Relaxed structures: MgCoSb

In MgCoSb, a fraction x of the Co atoms was replaced by Pt. Every composition used one cell of 12 atoms with 4 of these sites, and the atoms and the lattice relaxed.

MgCoSb (F-43m), relaxed in r2SCAN-L (VASP):
{"group": "F-43m", "cell": {"a": 6.008}, "sites": [["Co", "4c", 0.25, 0.25, 0.25], ["Mg", "4a", 0, 0, 0], ["Sb", "4b", 0, 0, 0.5]]}

Mg4Co3PtSb4 (P-43m), relaxed in PBEsol (our DFT code):
{"group": "P-43m", "cell": {"a": 6.055}, "sites": [["Co", "3c", 0, 0.5, 0.5], ["Mg", "4e", 0.2483, 0.2483, 0.7517], ["Pt", "1a", 0, 0, 0], ["Sb", "4e", 0.2643, 0.2643, 0.2643]]}

Mg4Co3PtSb4 (P-43m), relaxed in r2SCAN-L (VASP):
{"group": "P-43m", "cell": {"a": 6.087}, "sites": [["Co", "3c", 0, 0.5, 0.5], ["Mg", "4e", 0.2487, 0.2487, 0.7513], ["Pt", "1a", 0, 0, 0], ["Sb", "4e", 0.2649, 0.2649, 0.2649]]}

Mg4Co3PtSb4 (P-43m), relaxed in HSE06 (our DFT code):
{"group": "P-43m", "cell": {"a": 6.055}, "sites": [["Co", "3c", 0, 0.5, 0.5], ["Mg", "4e", 0.2478, 0.2478, 0.7522], ["Pt", "1a", 0, 0, 0], ["Sb", "4e", 0.2673, 0.2673, 0.2673]]}

Mg4Co3PtSb4 (P-43m), relaxed in HISS (our DFT code):
{"group": "P-43m", "cell": {"a": 6.034}, "sites": [["Co", "3c", 0, 0.5, 0.5], ["Mg", "4e", 0.2479, 0.2479, 0.7521], ["Pt", "1a", 0, 0, 0], ["Sb", "4e", 0.2679, 0.2679, 0.2679]]}

Mg2CoPtSb2 (P-4m2), relaxed in r2SCAN (our DFT code):
{"group": "P-4m2", "cell": {"a": 4.32, "c": 6.243}, "sites": [["Co", "1a", 0, 0, 0], ["Mg", "2g", 0, 0.5, 0.2566], ["Pt", "1c", 0.5, 0.5, 0.5], ["Sb", "2g", 0, 0.5, 0.7815]]}

Mg2CoPtSb2 (P-4m2), relaxed in PBEsol (our DFT code):
{"group": "P-4m2", "cell": {"a": 4.304, "c": 6.219}, "sites": [["Co", "1a", 0, 0, 0], ["Mg", "2g", 0, 0.5, 0.2552], ["Pt", "1c", 0.5, 0.5, 0.5], ["Sb", "2g", 0, 0.5, 0.7808]]}

Mg2CoPtSb2 (P-4m2), relaxed in r2SCAN-L (VASP):
{"group": "P-4m2", "cell": {"a": 4.322, "c": 6.272}, "sites": [["Co", "1a", 0, 0, 0], ["Mg", "2g", 0, 0.5, 0.256], ["Pt", "1c", 0.5, 0.5, 0.5], ["Sb", "2g", 0, 0.5, 0.783]]}

Mg2CoPtSb2 (P-4m2), relaxed in HSE06 (our DFT code):
{"group": "P-4m2", "cell": {"a": 4.298, "c": 6.247}, "sites": [["Co", "1a", 0, 0, 0], ["Mg", "2g", 0, 0.5, 0.2557], ["Pt", "1c", 0.5, 0.5, 0.5], ["Sb", "2g", 0, 0.5, 0.7834]]}

Mg2CoPtSb2 (P-4m2), relaxed in HISS (our DFT code):
{"group": "P-4m2", "cell": {"a": 4.293, "c": 6.203}, "sites": [["Co", "1a", 0, 0, 0], ["Mg", "2g", 0, 0.5, 0.2554], ["Pt", "1c", 0.5, 0.5, 0.5], ["Sb", "2g", 0, 0.5, 0.7846]]}

Mg4CoPt3Sb4 (P-43m), relaxed in PBEsol (our DFT code):
{"group": "P-43m", "cell": {"a": 6.204}, "sites": [["Co", "1b", 0.5, 0.5, 0.5], ["Mg", "4e", 0.246, 0.246, 0.246], ["Pt", "3d", 0, 0, 0.5], ["Sb", "4e", 0.266, 0.266, 0.734]]}

Mg4CoPt3Sb4 (P-43m), relaxed in r2SCAN-L (VASP):
{"group": "P-43m", "cell": {"a": 6.24}, "sites": [["Co", "1b", 0.5, 0.5, 0.5], ["Mg", "4e", 0.2458, 0.2458, 0.2458], ["Pt", "3d", 0, 0, 0.5], ["Sb", "4e", 0.2671, 0.2671, 0.7329]]}

Mg4CoPt3Sb4 (P-43m), relaxed in HSE06 (our DFT code):
{"group": "P-43m", "cell": {"a": 6.21}, "sites": [["Co", "1b", 0.5, 0.5, 0.5], ["Mg", "4e", 0.2455, 0.2455, 0.2455], ["Pt", "3d", 0, 0, 0.5], ["Sb", "4e", 0.2672, 0.2672, 0.7328]]}

Mg4CoPt3Sb4 (P-43m), relaxed in HISS (our DFT code):
{"group": "P-43m", "cell": {"a": 6.19}, "sites": [["Co", "1b", 0.5, 0.5, 0.5], ["Mg", "4e", 0.2461, 0.2461, 0.2461], ["Pt", "3d", 0, 0, 0.5], ["Sb", "4e", 0.2673, 0.2673, 0.7327]]}

MgPtSb (F-43m), relaxed in HISS (our DFT code):
{"group": "F-43m", "cell": {"a": 6.262}, "sites": [["Mg", "4a", 0, 0, 0], ["Pt", "4c", 0.25, 0.25, 0.25], ["Sb", "4b", 0, 0, 0.5]]}
